Relaxed structures from a DFT study of the aqueous cleavage of the Si-Ge bond of SiH2(GeH3)-GeH3 (a cluster model of SiGe) by water (helped by HF); 3 further explicit waters

They can include metastable forms and fragments. Learned potentials proposed many of the starting structures.

The reactants' complex (1 F, 2 Ge, 17 H, 4 O and 1 Si atoms, singlet), relaxed in B3LYP-D4 in a continuum of water:
25
pbc="F F F"
Ge -0.664 -2.636 -0.786
Si -1.718 -0.507 -0.529
Ge -1.438 0.822 -2.497
O 0.684 2.776 0.042
F 0.203 2.224 2.689
O 2.091 -1.124 1.378
O 0.354 -0.137 3.111
O 2.069 0.545 -0.761
H -0.635 -3.415 0.547
H 0.789 -2.468 -1.275
H -1.421 -3.49 -1.825
H -1.141 0.201 0.641
H -3.17 -0.703 -0.269
H -0.012 0.668 -3.065
H -1.669 2.32 -2.195
H -2.435 0.392 -3.593
H -0.164 2.86 -0.42
H 0.448 2.606 0.979
H 0.258 1.207 2.865
H 1.859 -2.014 1.073
H 1.54 1.346 -0.517
H 0.988 -0.546 2.447
H -0.508 -0.549 2.936
H 1.622 0.178 -1.539
H 2.069 -0.555 0.563

The products' complex (1 F, 2 Ge, 17 H, 4 O and 1 Si atoms, singlet), relaxed in B3LYP-D4 in a continuum of water:
25
pbc="F F F"
Ge 2.303 2.079 -0.921
Si 1.453 0.232 -2.186
Ge -1.582 1.761 0.514
O -2.341 -1.803 1.576
F -0.289 -1.897 2.815
O -1.809 -1.711 -1.019
O 1.818 -1.203 1.229
O 0.781 -0.924 -1.198
H 3.354 2.857 -1.742
H 2.987 1.576 0.37
H 1.192 3.067 -0.512
H 0.389 0.658 -3.128
H 2.561 -0.361 -2.985
H -1.489 3.264 0.831
H -1.502 1.553 -1.007
H -2.927 1.219 1.036
H -1.175 -1.842 2.28
H -2.81 -0.975 1.773
H -0.426 1.019 1.2
H -2.148 -1.773 0.591
H -1.866 -2.585 -1.433
H 1.084 -1.409 1.848
H 2.13 -0.321 1.485
H -0.865 -1.431 -1.13
H 1.176 -1.051 -0.286

An intermediate (1 F, 2 Ge, 17 H, 4 O and 1 Si atoms, singlet), relaxed in B3LYP-D4 in a continuum of water:
25
pbc="F F F"
Ge 0.524 -3.056 -1.725
Si 0.865 -2.488 0.572
Ge -2.389 -0.019 -0.437
O 0.448 -0.869 0.809
F 0.904 0.546 2.758
O 1.603 1.029 -0.929
O -0.178 2.769 -0.464
O 0.033 3.051 2.042
H 1.287 -4.351 -2.076
H -0.969 -3.271 -2.036
H 1.052 -1.918 -2.621
H 0.065 -3.351 1.479
H 2.294 -2.578 0.953
H -2.884 -0.561 -1.847
H -2.427 1.531 -0.882
H -3.823 0.019 0.25
H -0.498 -0.608 0.461
H 1.301 0.298 -0.346
H 0.729 -0.052 1.976
H 1.57 0.667 -1.829
H 0.559 2.074 -0.716
H -0.097 2.919 0.565
H -1.047 2.314 -0.618
H 0.7 3.714 2.285
H 0.378 2.194 2.376
